Relaxed crystal structures

NbON (Pca21), relaxed in r2SCAN:
{"group": "Pca2_1", "cell": {"a": 5.16, "b": 4.879, "c": 4.995}, "sites": [["Nb", "4a", 0.0245, 0.2824, 0.25], ["O", "4a", 0.3759, 0.0627, 0.1286], ["N", "4a", 0.2263, 0.5339, 0.0041]]}
